Relaxed surfaces of Ni2NbIn (Fm-3m)

Miller indices refer to the conventional cell with roughly a = 6.2 Å. A slab's termination, or an adsorbate's site, needn't be the most stable one. Unless it was free, the lattice is the bulk crystal's, which may come from another functional.

A (110) slab (7 In, 7 Nb and 14 Ni atoms), relaxed in r2SCAN:
28
Lattice="4.341 0 0 0 6.1391 0 0 0 27.8029" pbc="T T F"
In 0 3.07 7.14
Nb 0 0 7.449
Ni 2.17 1.431 7.574
Ni 2.17 4.708 7.574
Ni 0 1.559 9.392
Ni 0 4.58 9.392
Nb 2.17 3.07 9.489
In 2.17 0 9.703
In 0 3.07 11.654
Nb 0 0 11.751
Ni 2.17 1.567 11.798
Ni 2.17 4.572 11.798
In 2.17 0 13.901
Ni 0 1.566 13.901
Nb 2.17 3.07 13.901
Ni 0 4.573 13.901
Ni 2.17 1.567 16.005
Ni 2.17 4.572 16.005
Nb 0 0 16.052
In 0 3.07 16.149
In 2.17 0 18.1
Nb 2.17 3.07 18.314
Ni 0 1.559 18.411
Ni 0 4.58 18.411
Ni 2.17 1.431 20.229
Ni 2.17 4.708 20.229
Nb 0 0 20.354
In 0 3.07 20.663

A (331) slab (16 In, 16 Nb and 32 Ni atoms), relaxed in r2SCAN:
64
Lattice="8.682 0 0 2.1705 9.4609 0 0 0 26.0472" pbc="T T F"
In 4.313 2.904 7.479
Ni 2.163 1.383 8.027
Ni 6.454 1.375 8.039
Nb 4.31 0.06 8.232
Nb 8.662 0.063 8.185
In 2.116 6.423 8.469
In 6.504 6.486 8.622
Ni 4.289 8.11 8.614
Ni 8.681 8.122 8.624
Ni 4.301 5.06 9.15
Ni 8.656 2.249 9.301
Ni 8.654 4.938 9.268
Nb 2.171 3.485 9.435
Nb 6.463 3.491 9.448
Ni 4.346 1.829 10.043
In 2.053 0.545 10.385
In 6.623 0.537 10.404
Ni 2.167 8.287 10.379
Ni 6.507 8.522 10.515
Nb 4.353 6.989 10.846
Nb 8.656 6.953 10.829
Ni 2.13 5.57 11.062
Ni 6.544 5.444 11.232
In 8.694 3.854 11.569
In 4.283 4.04 11.551
Ni 6.381 2.594 11.991
Ni 2.221 2.503 12.079
Nb 4.344 0.948 12.401
Nb 8.682 0.968 12.401
Ni 4.333 8.881 12.756
Ni 8.685 8.996 12.848
In 2.139 7.471 12.995
In 6.543 7.467 13.052
Ni 8.679 5.943 13.199
Ni 4.349 6.057 13.291
Nb 2.168 4.529 13.646
Nb 6.511 4.51 13.646
Ni 4.29 2.974 13.968
Ni 8.812 2.883 14.056
In 2.229 1.437 14.496
In 6.5 1.623 14.478
Ni 8.649 0.034 14.815
Ni 6.552 9.368 14.985
Nb 4.329 7.949 15.202
Nb 8.708 7.985 15.218
Ni 2.175 6.416 15.532
In 8.57 4.941 15.643
In 4.459 4.932 15.662
Ni 6.514 6.651 15.668
Ni 2.165 3.648 16.004
Nb 4.341 1.993 16.613
Nb 8.731 1.986 16.599
Ni 6.537 3.228 16.746
Ni 6.539 0.54 16.78
Ni 2.211 0.417 16.898
Ni 4.393 6.829 17.433
Ni 8.683 6.817 17.423
In 2.178 8.452 17.425
In 6.566 8.516 17.578
Nb 2.202 5.418 17.815
Nb 6.532 5.414 17.862
Ni 4.348 4.094 18.02
Ni 8.74 4.103 18.008
In 2.198 2.573 18.568

A (111) slab (8 In, 8 Nb and 16 Ni atoms), relaxed in r2SCAN:
32
Lattice="4.341 0 0 0 7.5188 0 0 0 28.9576" pbc="T T F"
In 0 2.519 7.48
Ni 2.17 1.301 8.454
Ni 0 5 8.473
Nb 2.17 3.774 9.096
Nb 0 7.509 9.145
Ni 2.17 6.272 9.515
Ni 0 2.464 10.19
In 2.17 1.148 10.963
In 0 5.057 10.978
Ni 2.17 3.691 11.709
Ni 0 0.019 11.917
Nb 0 2.51 12.706
Nb 2.17 6.23 12.686
Ni 2.17 1.182 13.57
Ni 0 5.079 13.694
In 2.17 3.722 14.409
In 0 0.037 14.548
Ni 2.17 6.2 15.264
Ni 0 2.577 15.387
Nb 2.17 1.249 16.252
Nb 0 5.048 16.271
Ni 2.17 3.74 17.041
Ni 0 0.068 17.248
In 0 2.611 17.994
In 2.17 6.221 17.98
Ni 2.17 1.295 18.767
Ni 0 5.006 19.443
Nb 2.17 3.769 19.813
Nb 0 7.504 19.862
Ni 0 2.459 20.503
Ni 2.17 6.278 20.484
In 2.17 1.241 21.478

A (221) slab (10 In, 10 Nb and 20 Ni atoms), relaxed in r2SCAN:
40
Lattice="4.341 0 0 0 13.0229 0 0 0 25.0118" pbc="T T F"
Ni 2.17 1.361 7.723
In 2.17 6.483 7.965
Nb 0 0.074 8.064
Ni 0 5.051 8.542
In 0 10.094 8.639
Ni 2.17 11.754 8.629
Ni 0 2.372 8.905
Nb 2.17 3.636 8.916
Ni 2.17 8.695 9.512
Nb 0 7.231 9.839
In 2.17 0.818 10.15
Ni 0 12.18 10.339
Ni 2.17 5.765 10.613
In 0 4.278 10.95
Nb 2.17 10.854 10.947
Ni 0 9.414 11.225
Ni 2.17 3.011 11.583
Nb 0 1.4 11.994
In 2.17 8.036 12.037
Ni 0 6.556 12.309
Ni 2.17 12.978 12.703
Nb 2.17 5.111 13.018
In 0 11.499 12.975
Ni 0 3.5 13.429
Ni 2.17 10.121 13.787
In 2.17 2.234 14.062
Nb 0 8.68 14.065
Ni 0 0.747 14.399
Ni 2.17 7.354 14.672
In 0 5.694 14.862
Nb 2.17 12.303 15.173
Ni 0 10.839 15.5
Nb 0 2.875 16.096
Ni 2.17 4.139 16.107
Ni 0 7.78 16.382
In 2.17 9.441 16.373
Ni 2.17 1.461 16.469
Nb 2.17 6.438 16.947
In 0 0.028 17.047
Ni 0 5.151 17.289
